Relaxed structures: I41/amd Sn(110) on Fm-3m Rh(110)

6 cells of Sn(110) on 8 of Rh(110), with [1-13] along [1-1-1]; the film is strained by +4.3% and −1.0% in the plane and −0.9% along its normal. The learned potential PET-MAD placed the film on the substrate, for up to three pairs of terminations. DFT then relaxed up to 6 Å on each side of the interface, with the rest of the substrate held and the rest of the film rigid, and the same atoms of each slab alone.

The interface (Rh72Sn36), relaxed in r2SCAN+rVV10:
108
Lattice="5.3662 3.7945 0 -5.3662 11.3835 0 0 0 35.84" pbc="T T F"
Rh 0.005 3.792 6.628
Rh 2.688 3.792 6.628
Rh -2.678 7.587 6.628
Rh 0.005 7.587 6.628
Rh 2.689 7.587 6.628
Rh -5.361 11.381 6.628
Rh -2.678 11.381 6.628
Rh 0.005 11.381 6.628
Rh 1.343 1.897 7.831
Rh -1.34 5.692 7.831
Rh 1.343 5.692 7.831
Rh 4.026 5.692 7.831
Rh -4.023 9.486 7.831
Rh -1.34 9.486 7.831
Rh 1.343 9.486 7.831
Rh -1.34 13.281 7.831
Rh 0.002 0.001 9.19
Rh 0.002 3.796 9.19
Rh 2.685 3.796 9.19
Rh -2.681 7.59 9.19
Rh 0.002 7.59 9.19
Rh 2.685 7.59 9.19
Rh -2.681 11.385 9.19
Rh 0.002 11.385 9.19
Rh 1.342 1.897 10.561
Rh -1.341 5.692 10.561
Rh 1.342 5.692 10.561
Rh 4.025 5.692 10.561
Rh -4.024 9.486 10.561
Rh -1.341 9.486 10.561
Rh 1.342 9.486 10.561
Rh -1.341 13.281 10.561
Rh 0 0 11.857
Rh 0 3.795 11.857
Rh 2.683 3.795 11.857
Rh -2.683 7.589 11.857
Rh 0 7.589 11.857
Rh 2.683 7.589 11.857
Rh -2.683 11.384 11.857
Rh 0 11.383 11.857
Rh 1.344 1.898 13.183
Rh -1.34 5.695 13.205
Rh 1.343 5.695 13.186
Rh 4.027 5.694 13.204
Rh -4.024 9.485 13.187
Rh -1.343 9.484 13.209
Rh 1.34 9.489 13.183
Rh -1.341 13.282 13.211
Rh 0.001 0.003 14.542
Rh 0.004 3.798 14.543
Rh 2.685 7.593 14.543
Rh 2.688 3.799 14.558
Rh -2.683 7.587 14.562
Rh -0.002 7.589 14.563
Rh -2.677 11.383 14.563
Rh -0.003 11.386 14.557
Rh 1.345 1.9 15.839
Rh 1.345 5.696 15.842
Rh 1.337 9.488 15.842
Rh -1.347 5.686 15.873
Rh 4.035 5.703 15.874
Rh -4.024 9.484 15.85
Rh -1.342 9.478 15.878
Rh -1.334 13.288 15.888
Rh 0.013 0.024 17.219
Rh 0.016 3.814 17.221
Rh 2.679 7.583 17.215
Rh -0.023 11.391 17.248
Rh 2.714 3.812 17.255
Rh -2.685 7.586 17.265
Rh -0.032 7.566 17.263
Rh -2.665 11.361 17.261
Sn 1.453 1.9 18.593
Sn 1.347 5.695 18.644
Sn -4.051 9.483 18.625
Sn 1.253 9.477 18.579
Sn -1.327 3.811 19.428
Sn 4.091 4.076 19.479
Sn -1.392 7.449 19.55
Sn -1.36 11.192 19.536
Sn 2.248 9.146 21.334
Sn -0.128 13.346 21.282
Sn 0.41 2.357 21.357
Sn 1.17 6.354 21.563
Sn -1.315 9.289 22.035
Sn -3.546 11.028 22.939
Sn 2.853 2.512 23.081
Sn 3.538 5.466 23.102
Sn 0.867 11.128 23.063
Sn -0.807 4.887 23.164
Sn 0.039 0.478 25.174
Sn 0.934 3.64 25.174
Sn -2.644 6.17 25.174
Sn 1.828 6.802 25.174
Sn -1.749 9.332 25.174
Sn -0.855 12.494 25.174
Sn -1.306 3.293 27.233
Sn 3.166 3.925 27.233
Sn -0.412 6.455 27.233
Sn -3.989 8.984 27.233
Sn 0.483 9.617 27.233
Sn -3.095 12.146 27.233
Sn 0.512 2.068 29.229
Sn 1.406 5.23 29.229
Sn -2.171 7.759 29.229
Sn 2.301 8.392 29.229
Sn -1.277 10.921 29.229
Sn -0.383 14.084 29.229

The strained slab of I41/amd Sn(110) alone (Sn36), relaxed in r2SCAN+rVV10:
36
Lattice="5.3662 3.7945 0 -5.3662 11.3835 0 0 0 24" pbc="T T F"
Sn 2.515 3.428 6.918
Sn -1.062 5.96 6.915
Sn 3.414 6.599 6.91
Sn -0.164 9.128 6.91
Sn -3.742 11.66 6.909
Sn 0.724 12.282 6.918
Sn 0.289 2.274 8.825
Sn 1.19 5.441 8.82
Sn -2.387 7.969 8.82
Sn 2.079 8.598 8.824
Sn -1.502 11.127 8.825
Sn -0.597 14.295 8.82
Sn 2.5 2.069 10.938
Sn -1.079 4.597 10.938
Sn 3.389 5.226 10.941
Sn -0.189 7.755 10.941
Sn -3.767 10.285 10.942
Sn 0.709 10.921 10.938
Sn 0.074 0.532 13.002
Sn 0.968 3.694 13.002
Sn -2.609 6.224 13.002
Sn 1.863 6.856 13.002
Sn -1.715 9.386 13.002
Sn -0.82 12.548 13.002
Sn -1.271 3.346 15.061
Sn 3.201 3.979 15.061
Sn -0.377 6.509 15.061
Sn -3.955 9.038 15.061
Sn 0.517 9.671 15.061
Sn -3.06 12.2 15.061
Sn 0.546 2.121 17.056
Sn 1.441 5.283 17.056
Sn -2.137 7.813 17.056
Sn 2.335 8.445 17.056
Sn -1.242 10.975 17.056
Sn -0.348 14.137 17.056
